Relaxed structures from a DFT study of Si at the Σ5 (210)[001] symmetric tilt grain boundary in bcc W

They can include metastable forms and reference structures, such as a clean host or a free molecule. Learned potentials proposed many of the starting structures, and made any amorphous part.

A periodic cell (1 Si and 145 W atoms), relaxed in r2SCAN with the first 21 atoms held:
146
Lattice="12.676 0 0 0 7.0861 0 0 0 26.4684" pbc="T T T"
W 3.169 1.642 0
W 10.769 1.749 0.143
W 0.669 1.755 0.319
W 5.544 4.136 1.034
W 2.366 4.169 1.057
W 8.754 4.179 1.052
W 11.907 4.211 1.064
W 7.132 6.47 1.429
W 4.016 6.428 1.463
W 10.299 6.393 1.517
W 0.834 6.362 1.565
W 5.504 6.362 24.903
W 2.322 6.428 25.006
W 8.715 6.393 24.951
W 11.882 6.47 25.039
W 0.794 4.136 25.435
W 3.972 4.169 25.412
W 7.107 4.211 25.404
W 10.26 4.179 25.416
W 5.669 1.755 26.15
W 8.245 1.749 26.325
W 5.567 1.446 2.299
W 8.78 1.419 2.396
W 2.388 1.398 2.482
W 11.899 1.385 2.519
W 0.799 3.535 3.132
W 3.972 3.549 3.106
W 10.331 3.547 3.121
W 7.157 3.552 3.102
W 5.574 5.707 3.715
W 2.403 5.686 3.757
W 8.727 5.698 3.751
W 11.896 5.682 3.774
W 0.81 0.699 4.517
W 3.999 0.706 4.484
W 7.146 0.71 4.473
W 10.3 0.704 4.51
W 2.401 2.844 5.222
W 5.571 2.845 5.202
W 8.723 2.844 5.222
W 11.892 2.845 5.243
W 0.808 4.978 5.896
W 3.992 4.971 5.882
W 7.144 4.971 5.895
W 10.3 4.972 5.898
W 2.411 0.008 6.597
W 5.576 0.007 6.61
W 8.71 0.005 6.633
W 11.88 0.007 6.612
W 0.805 2.129 7.323
W 3.99 2.126 7.332
W 10.295 2.127 7.346
W 7.142 2.124 7.351
W 2.399 4.259 7.977
W 5.561 4.252 8.026
W 8.72 4.253 8.042
W 11.886 4.26 7.994
W 0.802 6.407 8.693
W 3.996 6.392 8.714
W 10.287 6.391 8.736
W 7.14 6.383 8.773
W 2.404 1.424 9.433
W 11.877 1.423 9.446
W 5.562 1.395 9.502
W 8.715 1.392 9.522
W 7.132 3.544 10.149
W 0.803 3.57 10.086
W 3.94 3.553 10.122
W 10.334 3.555 10.138
W 2.382 5.726 10.697
W 11.907 5.73 10.729
W 5.486 5.675 10.88
W 8.768 5.663 10.925
Si 0.812 0.77 11.519
W 3.921 0.71 11.719
W 10.34 0.697 11.744
W 7.137 0.605 11.807
W 2.32 2.923 12.175
W 5.51 2.909 12.184
W 8.746 2.926 12.194
W 11.954 2.913 12.172
W 0.852 5.499 12.849
W 3.399 5.314 13.127
W 11.002 5.296 13.191
W 5.911 5.321 13.437
W 8.495 5.318 13.515
W 3.967 2.884 14.285
W 7.137 2.869 14.288
W 10.296 2.873 14.291
W 0.79 3.024 14.311
W 2.372 0.631 14.738
W 11.891 0.65 14.751
W 5.532 0.696 14.759
W 8.721 0.706 14.784
W 0.784 5.663 15.506
W 3.999 5.679 15.648
W 10.272 5.69 15.684
W 7.126 5.7 15.766
W 2.384 3.548 16.351
W 5.555 3.541 16.35
W 8.704 3.546 16.357
W 11.866 3.552 16.355
W 0.786 1.389 16.949
W 3.948 1.394 16.989
W 7.125 1.408 17.007
W 10.302 1.401 17.006
W 2.359 6.38 17.717
W 5.531 6.389 17.746
W 11.889 6.383 17.73
W 8.719 6.39 17.755
W 3.95 4.25 18.45
W 0.783 4.253 18.441
W 7.124 4.244 18.478
W 10.297 4.25 18.468
W 2.359 2.12 19.125
W 5.53 2.116 19.128
W 8.713 2.119 19.137
W 11.881 2.122 19.133
W 3.93 7.084 19.844
W 0.779 0.002 19.853
W 10.309 0.002 19.865
W 7.122 7.085 19.852
W 2.357 4.967 20.578
W 5.528 4.968 20.566
W 8.711 4.97 20.578
W 11.878 4.97 20.588
W 3.939 2.837 21.232
W 7.117 2.838 21.229
W 0.777 2.842 21.265
W 10.291 2.838 21.259
W 5.524 0.694 21.946
W 2.345 0.702 21.979
W 8.711 0.698 21.965
W 11.875 0.708 22.001
W 3.937 5.682 22.703
W 7.116 5.678 22.694
W 10.291 5.695 22.728
W 0.772 5.704 22.753
W 5.538 3.532 23.335
W 2.369 3.546 23.36
W 8.682 3.545 23.35
W 11.861 3.55 23.371
W 3.952 1.398 23.984
W 7.113 1.382 23.951
W 10.234 1.417 24.075
W 0.779 1.444 24.172

A periodic cell (1 Si and 146 W atoms), relaxed in r2SCAN with the first 21 atoms held:
147
Lattice="12.676 0 0 0 7.0861 0 0 0 26.4684" pbc="T T T"
W 3.169 1.642 0
W 10.769 1.749 0.143
W 0.669 1.755 0.319
W 5.544 4.136 1.034
W 2.366 4.169 1.057
W 8.754 4.179 1.052
W 11.907 4.211 1.064
W 7.132 6.47 1.429
W 4.016 6.428 1.463
W 10.299 6.393 1.517
W 0.834 6.362 1.565
W 5.504 6.362 24.903
W 2.322 6.428 25.006
W 8.715 6.393 24.951
W 11.882 6.47 25.039
W 0.794 4.136 25.435
W 3.972 4.169 25.412
W 7.107 4.211 25.404
W 10.26 4.179 25.416
W 5.669 1.755 26.15
W 8.245 1.749 26.325
W 5.585 1.442 2.285
W 8.815 1.414 2.388
W 2.404 1.393 2.477
W 11.928 1.377 2.516
W 0.826 3.528 3.131
W 3.99 3.542 3.089
W 7.187 3.547 3.076
W 10.368 3.542 3.111
W 5.608 5.702 3.683
W 8.779 5.692 3.727
W 2.43 5.68 3.753
W 11.943 5.675 3.778
W 7.199 0.705 4.431
W 0.853 0.692 4.521
W 4.032 0.698 4.46
W 10.363 0.696 4.5
W 2.439 2.836 5.22
W 5.618 2.839 5.152
W 8.797 2.838 5.184
W 11.955 2.837 5.251
W 4.037 4.962 5.849
W 7.215 4.971 5.837
W 0.87 4.965 5.906
W 10.384 4.966 5.887
W 5.633 0 6.534
W 8.809 0.002 6.575
W 2.457 7.077 6.604
W 11.973 7.078 6.644
W 0.871 2.112 7.348
W 4.048 2.121 7.276
W 7.237 2.126 7.263
W 10.393 2.117 7.332
W 5.646 4.251 7.927
W 2.471 4.248 8.012
W 8.824 4.25 7.963
W 11.987 4.241 8.044
W 7.251 6.386 8.647
W 4.063 6.37 8.651
W 10.416 6.38 8.73
W 0.902 6.366 8.777
W 5.695 1.423 9.313
W 2.478 1.39 9.42
W 8.828 1.405 9.44
W 11.991 1.376 9.524
W 4.085 3.549 10.059
W 10.391 3.535 10.118
W 7.235 3.553 10.05
W 0.917 3.53 10.158
W 5.696 5.689 10.656
W 8.822 5.682 10.719
W 11.991 5.63 10.938
W 2.565 5.652 10.864
W 4.255 0.742 11.339
W 7.289 0.7 11.636
W 10.432 0.659 11.729
W 0.907 0.58 11.788
W 2.481 2.779 12.149
W 5.663 2.842 12.101
W 11.921 2.948 12.209
W 8.751 2.96 12.174
W 7.047 5.355 12.914
W 4.52 5.036 12.998
Si 3.165 0.014 13.233
W 9.499 5.557 13.238
W 1.804 5.04 13.466
W 11.953 5.353 13.554
W 3.853 2.781 14.32
W 7.093 2.95 14.26
W 10.261 2.959 14.294
W 0.672 2.842 14.37
W 5.426 0.577 14.675
W 8.579 0.661 14.74
W 11.72 0.698 14.835
W 2.079 0.742 15.129
W 7.021 5.631 15.532
W 3.769 5.651 15.603
W 0.638 5.688 15.811
W 10.187 5.683 15.754
W 5.419 3.53 16.31
W 2.249 3.549 16.409
W 8.621 3.536 16.352
W 11.775 3.552 16.419
W 7.019 1.379 16.944
W 3.856 1.39 17.049
W 10.183 1.405 17.029
W 0.641 1.423 17.155
W 5.434 6.367 17.691
W 8.597 6.383 17.739
W 2.273 6.371 17.817
W 11.762 6.386 17.822
W 7.026 4.242 18.425
W 3.866 4.248 18.457
W 10.189 4.249 18.508
W 0.69 4.251 18.542
W 5.464 2.113 19.121
W 8.619 2.118 19.137
W 2.288 2.123 19.192
W 11.776 2.127 19.205
W 7.04 7.079 19.823
W 0.704 0.001 19.934
W 10.205 0.002 19.893
W 3.881 7.078 19.863
W 2.301 4.965 20.619
W 5.468 4.965 20.562
W 8.629 4.967 20.582
W 11.8 4.971 20.633
W 3.898 2.837 21.248
W 7.057 2.837 21.218
W 0.719 2.84 21.317
W 10.217 2.838 21.284
W 5.484 0.692 21.947
W 2.305 0.7 22.009
W 8.65 0.697 21.969
W 11.815 0.706 22.037
W 3.908 5.682 22.716
W 7.071 5.676 22.691
W 10.237 5.691 22.741
W 0.731 5.704 22.786
W 5.513 3.529 23.338
W 2.348 3.543 23.38
W 8.646 3.542 23.357
W 11.826 3.548 23.392
W 3.934 1.395 23.991
W 7.086 1.377 23.953
W 10.2 1.413 24.081
W 0.754 1.444 24.184

A slab (1 Si and 146 W atoms), relaxed in r2SCAN with the first 21 atoms held:
147
Lattice="12.676 0 0 0 7.0861 0 0 0 38.6" pbc="T T F"
W 5.509 6.376 17.733
W 2.324 6.441 17.822
W 8.72 6.402 17.778
W 11.882 6.481 17.849
W 0.792 4.147 18.247
W 3.969 4.187 18.225
W 7.107 4.219 18.223
W 10.26 4.182 18.231
W 5.672 1.766 18.973
W 8.247 1.747 19.135
W 3.168 1.678 19.284
W 10.762 1.746 19.426
W 0.662 1.762 19.589
W 5.533 4.149 20.318
W 2.357 4.187 20.337
W 8.745 4.184 20.334
W 11.898 4.22 20.34
W 4.002 6.439 20.74
W 7.122 6.482 20.714
W 0.82 6.38 20.831
W 10.286 6.406 20.784
W 2.315 4.889 6.498
W 11.898 4.889 6.5
W 0.769 2.866 7.105
W 3.87 2.884 7.124
W 10.345 2.883 7.126
W 7.111 2.753 7.167
W 2.369 0.749 7.743
W 5.526 0.806 7.742
W 8.691 0.804 7.744
W 11.845 0.75 7.747
W 0.769 5.676 8.386
W 3.94 5.684 8.373
W 10.276 5.684 8.377
W 7.108 5.754 8.457
W 5.527 3.578 9.098
W 8.69 3.577 9.102
W 2.354 3.546 9.159
W 11.861 3.547 9.162
W 0.769 1.4 9.837
W 3.948 1.423 9.826
W 7.109 1.433 9.847
W 10.268 1.423 9.831
W 5.532 6.385 10.514
W 8.686 6.384 10.518
W 2.364 6.38 10.551
W 11.849 6.38 10.556
W 3.946 4.268 11.245
W 0.768 4.273 11.271
W 7.109 4.262 11.251
W 10.27 4.268 11.254
W 5.522 2.14 11.944
W 8.697 2.14 11.949
W 2.348 2.136 11.966
W 11.865 2.138 11.971
W 7.112 0.011 12.647
W 0.766 0.018 12.689
W 3.929 0.014 12.656
W 10.286 0.016 12.669
W 2.349 4.984 13.395
W 5.522 4.988 13.37
W 8.697 4.989 13.38
W 11.864 4.984 13.402
W 3.936 2.858 14.046
W 7.109 2.859 14.032
W 0.768 2.858 14.088
W 10.279 2.86 14.067
W 2.342 0.714 14.797
W 5.521 0.712 14.758
W 8.703 0.714 14.775
W 11.864 0.719 14.816
W 3.937 5.699 15.517
W 7.11 5.695 15.503
W 10.28 5.708 15.538
W 0.767 5.718 15.569
W 5.536 3.55 16.15
W 2.37 3.56 16.175
W 8.675 3.561 16.162
W 11.854 3.561 16.185
W 3.955 1.411 16.802
W 7.11 1.4 16.758
W 10.23 1.431 16.883
W 0.779 1.456 16.979
W 5.547 1.457 21.585
W 8.775 1.431 21.678
W 2.374 1.414 21.765
W 11.896 1.402 21.802
W 0.793 3.55 22.412
W 3.958 3.564 22.392
W 7.147 3.561 22.375
W 10.329 3.562 22.402
W 2.392 5.701 23.046
W 5.56 5.718 22.996
W 8.722 5.709 23.024
W 11.895 5.698 23.058
W 7.138 0.721 23.749
W 0.808 0.715 23.806
W 3.986 0.716 23.766
W 10.301 0.714 23.783
W 2.393 2.861 24.52
W 5.559 2.859 24.479
W 8.723 2.859 24.492
W 11.895 2.863 24.529
W 0.808 4.988 25.185
W 3.98 4.986 25.178
W 7.137 4.982 25.157
W 10.306 4.99 25.18
W 2.4 0.014 25.906
W 5.562 0.02 25.881
W 8.714 0.018 25.886
W 11.893 0.019 25.915
W 0.807 2.149 26.621
W 3.98 2.137 26.608
W 7.139 2.145 26.598
W 10.304 2.14 26.603
W 2.391 4.273 27.317
W 5.556 4.269 27.307
W 8.722 4.275 27.302
W 11.9 4.272 27.315
W 0.803 6.384 28.026
W 3.96 6.39 28.037
W 7.146 6.391 27.986
W 10.321 6.386 28.028
W 2.374 1.43 28.726
W 5.554 1.409 28.746
W 8.739 1.415 28.72
W 11.901 1.435 28.742
W 3.965 3.535 29.438
W 7.148 3.539 29.42
W 10.313 3.551 29.411
W 0.797 3.593 29.454
W 5.557 5.667 30.148
W 2.363 5.705 30.172
W 8.736 5.685 30.162
W 11.908 5.714 30.17
W 7.208 0.723 30.845
W 0.802 0.811 30.793
W 10.336 0.784 30.826
W 3.912 0.758 30.873
W 11.83 2.908 31.447
W 2.416 2.902 31.453
W 5.589 2.851 31.546
W 8.714 2.893 31.484
W 4.055 4.942 32.082
W 7.116 4.924 32.114
W 10.237 4.932 32.065
Si 5.573 6.981 32.58

A slab (1 Si and 146 W atoms), relaxed in r2SCAN with the first 21 atoms held:
147
Lattice="12.676 0 0 0 7.0861 0 0 0 38.6" pbc="T T F"
W 5.509 6.376 17.733
W 2.324 6.441 17.822
W 8.72 6.402 17.778
W 11.882 6.481 17.849
W 0.792 4.147 18.247
W 3.969 4.187 18.225
W 7.107 4.219 18.223
W 10.26 4.182 18.231
W 5.672 1.766 18.973
W 8.247 1.747 19.135
W 3.168 1.678 19.284
W 10.762 1.746 19.426
W 0.662 1.762 19.589
W 5.533 4.149 20.318
W 2.357 4.187 20.337
W 8.745 4.184 20.334
W 11.898 4.22 20.34
W 4.002 6.439 20.74
W 7.122 6.482 20.714
W 0.82 6.38 20.831
W 10.286 6.406 20.784
W 2.365 4.865 6.492
W 11.944 4.942 6.491
Si 5.481 4.829 6.629
W 3.884 2.837 7.105
W 7.055 2.836 7.143
W 0.781 2.884 7.085
W 10.353 2.898 7.118
W 5.531 0.743 7.711
W 2.328 0.761 7.746
W 8.711 0.795 7.748
W 11.843 0.767 7.719
W 0.762 5.683 8.389
W 3.897 5.707 8.434
W 7.142 5.727 8.384
W 10.274 5.703 8.387
W 5.522 3.56 9.118
W 8.695 3.585 9.096
W 11.863 3.553 9.15
W 2.348 3.541 9.169
W 0.766 1.411 9.833
W 3.944 1.417 9.82
W 7.114 1.421 9.818
W 10.268 1.429 9.826
W 5.535 6.385 10.525
W 8.699 6.386 10.529
W 11.854 6.384 10.542
W 2.35 6.384 10.574
W 7.114 4.272 11.236
W 0.766 4.274 11.274
W 3.938 4.271 11.256
W 10.272 4.273 11.255
W 5.525 2.141 11.935
W 8.696 2.145 11.941
W 2.349 2.138 11.968
W 11.863 2.14 11.966
W 7.113 0.013 12.642
W 0.763 0.023 12.694
W 3.931 0.017 12.66
W 10.284 0.021 12.67
W 2.349 4.983 13.399
W 5.524 4.987 13.371
W 8.697 4.99 13.381
W 11.862 4.988 13.4
W 3.938 2.858 14.049
W 7.111 2.862 14.027
W 0.767 2.861 14.09
W 10.279 2.861 14.066
W 2.342 0.715 14.799
W 5.523 0.714 14.757
W 8.703 0.716 14.773
W 11.864 0.721 14.817
W 3.938 5.7 15.517
W 7.11 5.697 15.503
W 10.28 5.71 15.537
W 0.767 5.718 15.572
W 5.537 3.55 16.15
W 2.369 3.56 16.176
W 8.675 3.561 16.161
W 11.853 3.562 16.183
W 3.956 1.412 16.802
W 7.11 1.4 16.758
W 10.229 1.431 16.882
W 0.779 1.456 16.979
W 5.547 1.458 21.583
W 8.775 1.432 21.678
W 2.373 1.415 21.765
W 11.896 1.403 21.804
W 0.793 3.551 22.413
W 3.957 3.564 22.391
W 7.148 3.561 22.375
W 10.329 3.563 22.403
W 2.391 5.703 23.046
W 5.56 5.72 22.993
W 8.724 5.711 23.025
W 11.895 5.698 23.059
W 7.14 0.722 23.747
W 0.807 0.717 23.808
W 3.986 0.718 23.765
W 10.302 0.715 23.786
W 2.392 2.862 24.519
W 5.559 2.861 24.475
W 8.725 2.861 24.493
W 11.895 2.865 24.534
W 0.806 4.991 25.187
W 3.978 4.989 25.174
W 7.14 4.983 25.154
W 10.308 4.991 25.184
W 2.397 0.019 25.909
W 5.563 0.021 25.876
W 8.717 0.02 25.89
W 11.894 0.018 25.918
W 0.806 2.148 26.627
W 3.979 2.138 26.605
W 7.141 2.143 26.594
W 10.305 2.138 26.611
W 2.388 4.274 27.313
W 5.557 4.272 27.294
W 8.725 4.273 27.3
W 11.9 4.273 27.319
W 0.806 6.387 28.035
W 3.966 6.386 28.03
W 7.14 6.384 27.98
W 10.319 6.387 28.038
W 2.385 1.433 28.742
W 5.556 1.41 28.736
W 8.726 1.41 28.741
W 11.903 1.434 28.747
W 7.142 3.544 29.397
W 3.974 3.554 29.415
W 10.311 3.553 29.42
W 0.805 3.598 29.459
W 2.375 5.717 30.174
W 5.562 5.684 30.166
W 8.722 5.685 30.168
W 11.91 5.717 30.177
W 7.143 0.745 30.817
W 0.804 0.824 30.815
W 3.945 0.77 30.845
W 10.34 0.77 30.853
W 2.448 2.908 31.448
W 5.578 2.873 31.483
W 8.705 2.874 31.486
W 11.838 2.908 31.451
W 7.14 4.802 32.106
W 4.056 4.942 32.058
W 10.23 4.942 32.061

A slab (1 Si and 145 W atoms), relaxed in r2SCAN with the first 21 atoms held:
146
Lattice="12.676 0 0 0 7.0861 0 0 0 38.6" pbc="T T F"
W 5.509 6.376 17.733
W 2.324 6.441 17.822
W 8.72 6.402 17.778
W 11.882 6.481 17.849
W 0.792 4.147 18.247
W 3.969 4.187 18.225
W 7.107 4.219 18.223
W 10.26 4.182 18.231
W 5.672 1.766 18.973
W 8.247 1.747 19.135
W 3.168 1.678 19.284
W 10.762 1.746 19.426
W 0.662 1.762 19.589
W 5.533 4.149 20.318
W 2.357 4.187 20.337
W 8.745 4.184 20.334
W 11.898 4.22 20.34
W 4.002 6.439 20.74
W 7.122 6.482 20.714
W 0.82 6.38 20.831
W 10.286 6.406 20.784
W 2.315 4.888 6.498
W 11.898 4.889 6.5
W 0.768 2.865 7.105
W 3.87 2.883 7.124
W 10.344 2.883 7.127
W 7.111 2.753 7.167
W 2.369 0.748 7.743
W 11.845 0.75 7.748
W 5.526 0.805 7.742
W 8.691 0.804 7.744
W 0.769 5.675 8.386
W 3.94 5.684 8.373
W 10.276 5.683 8.377
W 7.108 5.754 8.457
W 5.527 3.577 9.098
W 8.689 3.576 9.102
W 2.354 3.545 9.159
W 11.86 3.547 9.162
W 0.769 1.4 9.837
W 3.947 1.422 9.826
W 7.109 1.432 9.847
W 10.268 1.422 9.832
W 5.531 6.384 10.514
W 8.686 6.384 10.518
W 2.364 6.379 10.551
W 11.849 6.38 10.556
W 3.946 4.267 11.246
W 0.768 4.272 11.272
W 7.109 4.262 11.251
W 10.27 4.267 11.254
W 5.522 2.139 11.944
W 8.697 2.14 11.95
W 2.348 2.136 11.966
W 11.865 2.138 11.971
W 7.112 0.01 12.648
W 0.766 0.018 12.689
W 3.929 0.013 12.656
W 10.286 0.016 12.669
W 2.349 4.983 13.395
W 5.522 4.988 13.371
W 8.697 4.989 13.38
W 11.864 4.984 13.402
W 3.936 2.858 14.046
W 7.109 2.859 14.032
W 0.768 2.858 14.088
W 10.279 2.859 14.067
W 2.342 0.713 14.797
W 5.521 0.712 14.758
W 8.703 0.714 14.775
W 11.864 0.719 14.816
W 3.937 5.698 15.517
W 7.11 5.695 15.504
W 10.28 5.708 15.537
W 0.767 5.717 15.569
W 5.536 3.55 16.15
W 2.37 3.559 16.175
W 8.675 3.561 16.162
W 11.854 3.561 16.184
W 3.955 1.411 16.802
W 7.11 1.4 16.758
W 10.23 1.431 16.883
W 0.779 1.456 16.979
W 5.548 1.456 21.583
W 8.775 1.433 21.678
W 2.372 1.412 21.764
W 11.894 1.403 21.805
W 0.791 3.55 22.414
W 3.957 3.56 22.389
W 7.149 3.562 22.377
W 10.329 3.563 22.401
W 2.39 5.699 23.048
W 5.561 5.717 22.992
W 8.725 5.711 23.025
W 11.895 5.698 23.06
W 7.14 0.72 23.744
W 0.807 0.714 23.807
W 3.986 0.715 23.765
W 10.303 0.716 23.789
W 2.392 2.859 24.519
W 5.56 2.86 24.473
W 8.727 2.859 24.493
W 11.896 2.862 24.536
W 0.807 4.988 25.192
W 3.978 4.986 25.17
W 7.141 4.983 25.156
W 10.31 4.988 25.182
W 2.396 0.017 25.906
W 5.561 0.022 25.868
W 8.72 0.019 25.89
W 11.894 0.012 25.921
W 0.806 2.144 26.628
W 3.978 2.138 26.601
W 7.141 2.139 26.59
W 10.31 2.141 26.623
W 2.385 4.271 27.316
W 5.558 4.273 27.289
W 8.727 4.271 27.298
W 11.9 4.271 27.327
W 0.81 6.386 28.037
W 3.969 6.383 28.025
W 7.142 6.383 27.983
W 10.321 6.384 28.034
W 2.381 1.427 28.741
W 5.557 1.409 28.729
W 8.733 1.416 28.738
W 11.9 1.419 28.745
W 7.138 3.541 29.39
W 3.977 3.55 29.416
W 10.309 3.558 29.441
W 0.807 3.584 29.471
W 8.686 5.704 30.125
W 2.387 5.703 30.179
W 5.553 5.681 30.173
W 11.93 5.725 30.179
W 10.319 0.741 30.85
W 0.823 0.795 30.817
W 3.957 0.763 30.848
W 7.118 0.761 30.811
W 11.84 2.836 31.418
W 2.468 2.898 31.447
W 8.674 2.836 31.455
W 5.573 2.882 31.477
Si 10.268 4.828 31.934
W 4.06 4.943 32.073
W 7.157 4.863 32.069
